Relaxed surfaces of MoPO5 (Cc)

Miller indices refer to the conventional cell with roughly a = 7.4 Å, b = 7.2 Å, c = 7.5 Å, beta = 121.6°. A slab's termination, or an adsorbate's site, needn't be the most stable one. Unless it was free, the lattice is the bulk crystal's, which may come from another functional.

A (110) slab (8 Mo, 40 O and 8 P atoms), relaxed in r2SCAN+U with the first 32 atoms held:
56
Lattice="7.6644 0 0 3.7568 9.5451 0 0 0 26.0083" pbc="T T F"
Mo 7.898 1.662 9.273
Mo 5.945 6.435 9.273
Mo 4.066 1.461 9.453
Mo 9.777 6.234 9.453
O 5.696 1.121 9.746
O 3.742 5.894 9.746
O 0.591 0.156 10.534
O 6.302 4.928 10.534
O 3.101 0.225 10.683
O 8.812 4.997 10.683
O 3.77 2.92 10.77
O 9.48 7.692 10.77
O 7.602 2.804 10.873
O 5.648 7.577 10.873
P 7.54 4.305 11.19
P 5.586 9.077 11.19
P 3.708 3.062 12.297
P 9.418 7.835 12.297
O 3.613 4.568 12.567
O 9.323 9.34 12.567
O 7.445 4.4 12.717
O 5.491 9.173 12.717
O 2.469 2.339 12.842
O 8.18 7.112 12.842
O 4.98 2.48 12.927
O 3.026 7.252 12.927
O 7.574 1.446 13.71
O 5.62 6.218 13.71
Mo 5.945 1.115 14.014
Mo 3.991 5.888 14.014
Mo 2.112 0.914 14.194
Mo 7.823 5.687 14.194
O 5.805 3.431 6.043
O 3.855 8.201 6.044
P 5.687 3.577 7.483
P 3.735 8.349 7.484
O 7.407 0.282 7.954
O 5.453 5.056 7.953
O 4.447 2.719 8.064
O 10.158 7.492 8.064
O 6.922 3.056 8.322
O 4.969 7.831 8.324
O 1.914 1.851 8.894
O 7.625 6.622 8.893
O 3.769 0.768 14.591
O 9.48 5.54 14.591
O 4.366 4.357 15.185
O 10.076 9.128 15.184
O 6.849 4.715 15.421
O 4.895 9.489 15.421
O 5.838 2.394 15.541
O 3.886 7.167 15.541
P 5.569 3.835 16.033
P 3.614 8.608 16.033
O 5.527 4.043 17.467
O 3.572 8.817 17.466

A (110) slab (8 Mo, 40 O and 8 P atoms), relaxed in r2SCAN+U with the first 16 atoms held:
56
Lattice="7.6644 0 0 3.7568 9.5451 0 0 0 26.0083" pbc="T T F"
O 5.805 3.431 6.042
O 3.855 8.201 6.043
P 5.687 3.577 7.482
P 3.735 8.349 7.483
O 7.407 0.282 7.953
O 5.453 5.056 7.953
O 4.447 2.719 8.063
O 10.158 7.492 8.063
O 6.922 3.056 8.321
O 4.969 7.831 8.323
O 1.914 1.851 8.893
O 7.625 6.622 8.892
Mo 7.898 1.662 9.273
Mo 5.945 6.435 9.273
Mo 4.066 1.461 9.452
Mo 9.777 6.234 9.452
O 5.637 0.937 9.753
O 3.683 5.709 9.753
O 3.114 0.005 10.466
O 8.824 4.778 10.466
O 0.603 0.188 10.642
O 6.313 4.961 10.642
O 3.756 2.711 10.891
O 7.496 2.721 10.893
O 5.542 7.493 10.894
O 9.467 7.484 10.89
P 7.556 4.234 11.118
P 5.603 9.006 11.118
P 3.761 2.953 12.433
P 9.472 7.726 12.433
O 3.657 4.466 12.61
O 9.368 9.238 12.61
O 7.702 4.309 12.664
O 5.749 9.082 12.664
O 5.071 2.397 12.984
O 3.117 7.169 12.983
O 2.535 2.264 13.053
O 8.246 7.035 13.052
O 7.719 1.309 13.754
O 5.765 6.081 13.754
Mo 6.06 1.032 14.086
Mo 4.106 5.805 14.086
Mo 2.169 0.635 14.202
Mo 7.88 5.407 14.202
O 3.83 0.557 14.609
O 9.541 5.329 14.609
O 4.443 4.242 15.218
O 10.153 9.015 15.218
O 6.918 4.461 15.467
O 4.964 9.234 15.467
O 5.841 2.218 15.622
O 3.887 6.991 15.622
P 5.609 3.687 16.096
P 3.655 8.46 16.096
O 5.536 3.886 17.528
O 3.582 8.658 17.528

A (110) slab with H2O added as an adsorbate (2 H, 8 Mo, 41 O and 8 P atoms), relaxed in r2SCAN+U with the first 16 atoms held:
59
Lattice="7.6644 0 0 3.7568 9.5451 0 0 0 26.0083" pbc="T T F"
O 5.805 3.431 6.042
O 3.855 8.201 6.043
P 5.687 3.577 7.482
P 3.735 8.349 7.483
O 7.407 0.282 7.953
O 5.453 5.056 7.953
O 4.447 2.719 8.063
O 10.158 7.492 8.063
O 6.922 3.056 8.321
O 4.969 7.831 8.323
O 1.914 1.851 8.893
O 7.625 6.622 8.892
Mo 7.898 1.662 9.273
Mo 5.945 6.435 9.273
Mo 4.066 1.461 9.452
Mo 9.777 6.234 9.452
O 3.673 5.671 9.727
O 5.646 0.979 9.782
O 6.86 9.538 10.399
O 0.599 0.178 10.602
O 6.3 4.944 10.633
O 8.827 4.864 10.604
O 3.738 2.739 10.873
O 7.545 2.742 10.893
O 5.558 7.504 10.906
O 9.543 7.507 10.883
P 7.543 4.246 11.141
P 5.605 9.031 11.142
P 3.813 3.002 12.396
P 9.474 7.699 12.422
O 3.786 4.53 12.553
O 5.74 9.225 12.644
O 9.335 9.198 12.634
O 7.592 4.278 12.708
O 5.109 2.399 12.93
O 8.251 6.96 12.989
O 3.103 7.164 13.042
O 2.588 2.417 13.097
O 7.663 1.277 13.652
O 5.756 6.142 13.848
Mo 6.045 1.025 14.053
Mo 4.103 5.78 14.084
Mo 7.86 5.396 14.202
Mo 2.25 0.838 14.282
O 3.895 0.511 14.604
O 9.53 5.241 14.571
O 4.437 4.202 15.198
O 5.049 8.958 15.301
O 10.19 9.054 15.321
H 1.989 2.944 15.541
O 6.902 4.495 15.517
O 5.886 2.218 15.61
O 1.716 2.026 15.668
O 3.759 6.878 15.721
P 3.772 8.398 15.913
P 5.61 3.668 16.089
O 5.485 3.843 17.525
O 3.766 8.572 17.467
H 11.368 9.491 17.761

A (110) slab with H2O added as an adsorbate (2 H, 8 Mo, 41 O and 8 P atoms), relaxed in r2SCAN+U with the first 14 atoms held:
59
Lattice="7.6644 0 0 3.7568 9.5451 0 0 0 26.0083" pbc="T T F"
O 5.527 4.043 6.042
O 3.572 8.817 6.043
P 5.569 3.835 7.476
P 3.614 8.608 7.476
O 5.838 2.394 7.968
O 3.886 7.167 7.968
O 6.849 4.715 8.088
O 4.895 9.489 8.088
O 4.366 4.357 8.324
O 10.076 9.128 8.325
O 3.769 0.768 8.918
O 9.48 5.54 8.918
Mo 2.112 0.914 9.315
Mo 7.823 5.687 9.315
Mo 6.025 1.178 9.471
Mo 4.042 5.963 9.473
O 7.668 1.52 9.8
O 5.688 6.24 9.843
O 8.172 7.366 10.318
O 2.508 2.446 10.582
O 5.047 2.588 10.555
O 3.038 7.33 10.56
O 5.632 9.312 10.841
O 7.757 4.576 10.908
O 3.596 4.661 10.931
O 9.364 9.448 10.952
P 3.753 3.161 11.106
P 9.391 7.916 11.101
P 7.625 4.364 12.433
P 5.657 9.204 12.388
O 7.572 2.838 12.64
O 9.241 7.599 12.581
O 3.838 3.027 12.668
O 5.74 7.712 12.657
O 3.145 0.378 12.907
O 0.637 0.262 13.017
O 6.358 5.035 12.951
O 8.873 4.863 13.159
O 3.797 6.103 13.658
O 5.658 1.151 13.9
Mo 4.077 1.752 14.036
Mo 9.83 6.356 14.083
Mo 7.922 1.772 14.293
Mo 5.946 6.51 14.259
O 1.932 2.054 14.61
O 7.562 6.872 14.591
O 6.945 3.153 15.249
O 10.173 7.988 15.184
O 5.022 7.923 15.369
O 4.455 2.945 15.478
O 5.532 5.186 15.643
H 9.305 4.528 15.715
O 9.631 5.437 15.735
O 7.65 0.513 15.817
P 3.73 8.529 15.917
P 5.721 3.707 16.094
O 5.844 3.522 17.532
O 3.627 8.269 17.455
H 3.531 7.34 17.7

A (110) slab with H2O added as an adsorbate (2 H, 8 Mo, 41 O and 8 P atoms), relaxed in r2SCAN+U with the first 16 atoms held:
59
Lattice="7.6644 0 0 3.7568 9.5451 0 0 0 26.0083" pbc="T T F"
O 5.805 3.431 6.042
O 3.855 8.201 6.043
P 5.687 3.577 7.482
P 3.735 8.349 7.483
O 7.407 0.282 7.953
O 5.453 5.056 7.953
O 4.447 2.719 8.063
O 10.158 7.492 8.063
O 6.922 3.056 8.321
O 4.969 7.831 8.323
O 1.914 1.851 8.893
O 7.625 6.622 8.892
Mo 7.898 1.662 9.273
Mo 5.945 6.435 9.273
Mo 4.066 1.461 9.452
Mo 9.777 6.234 9.452
O 5.632 0.916 9.741
O 3.687 5.724 9.76
O 8.831 4.784 10.498
O 3.101 0.111 10.576
O 0.587 0.171 10.597
O 6.312 4.965 10.651
O 3.859 2.823 10.81
O 7.495 2.723 10.897
O 5.61 7.533 10.894
O 9.455 7.464 10.904
P 7.551 4.232 11.117
P 5.583 9.049 11.192
P 3.823 3.002 12.35
P 9.458 7.708 12.436
O 3.731 4.519 12.563
O 9.361 9.214 12.614
O 7.672 4.3 12.676
O 5.595 9.162 12.715
O 2.585 2.324 12.93
O 5.106 2.425 12.94
O 3.097 7.156 13.017
O 8.241 7.012 13.072
O 7.645 1.322 13.685
O 5.756 6.11 13.797
Mo 6.026 1.035 14.055
Mo 4.102 5.787 14.066
Mo 7.868 5.39 14.202
Mo 2.232 0.864 14.265
O 3.875 0.493 14.554
O 9.537 5.265 14.6
O 4.414 4.217 15.204
O 10.173 9.05 15.302
H 2.153 3.069 15.384
O 6.889 4.474 15.484
O 5.027 9.111 15.456
O 1.805 2.184 15.563
O 5.833 2.213 15.625
O 3.824 6.922 15.684
P 3.754 8.43 15.937
P 5.589 3.674 16.086
O 5.489 3.874 17.521
O 3.644 8.522 17.495
H 11.189 9.416 17.837

A (110) slab (8 Mo, 40 O and 8 P atoms), relaxed in r2SCAN+U with the first 14 atoms held:
56
Lattice="7.6644 0 0 3.7568 9.5451 0 0 0 26.0083" pbc="T T F"
O 5.527 4.043 6.042
O 3.572 8.817 6.043
P 5.569 3.835 7.476
P 3.614 8.608 7.476
O 5.838 2.394 7.968
O 3.886 7.167 7.968
O 6.849 4.715 8.088
O 4.895 9.489 8.088
O 4.366 4.357 8.324
O 10.076 9.128 8.325
O 3.769 0.768 8.918
O 9.48 5.54 8.918
Mo 2.112 0.914 9.315
Mo 7.823 5.687 9.315
Mo 6.021 1.191 9.466
Mo 4.067 5.963 9.466
O 7.663 1.508 9.811
O 5.709 6.28 9.812
O 2.495 2.501 10.499
O 8.204 7.278 10.494
O 5.035 2.579 10.564
O 3.08 7.35 10.564
O 5.695 9.304 10.849
O 7.654 4.533 10.85
O 3.629 4.68 10.924
O 9.34 9.453 10.925
P 3.737 3.169 11.094
P 9.446 7.942 11.093
P 7.645 4.409 12.408
P 5.688 9.182 12.406
O 3.745 3.01 12.643
O 9.45 7.779 12.641
O 7.716 2.905 12.681
O 5.762 7.678 12.68
O 3.179 0.329 12.946
O 0.657 0.26 12.978
O 6.37 5.033 12.978
O 8.893 5.098 12.951
O 5.653 1.192 13.832
O 3.703 5.966 13.827
Mo 4.078 1.779 14.048
Mo 9.792 6.552 14.048
Mo 7.964 1.736 14.324
Mo 6.012 6.509 14.323
O 1.97 1.996 14.677
O 7.681 6.772 14.676
O 6.97 3.136 15.244
O 5.018 7.91 15.244
O 4.48 2.989 15.448
O 10.193 7.76 15.447
O 7.559 0.42 15.689
O 5.606 5.193 15.687
P 5.77 3.69 16.108
P 3.819 8.462 16.109
O 5.864 3.469 17.537
O 3.911 8.239 17.538
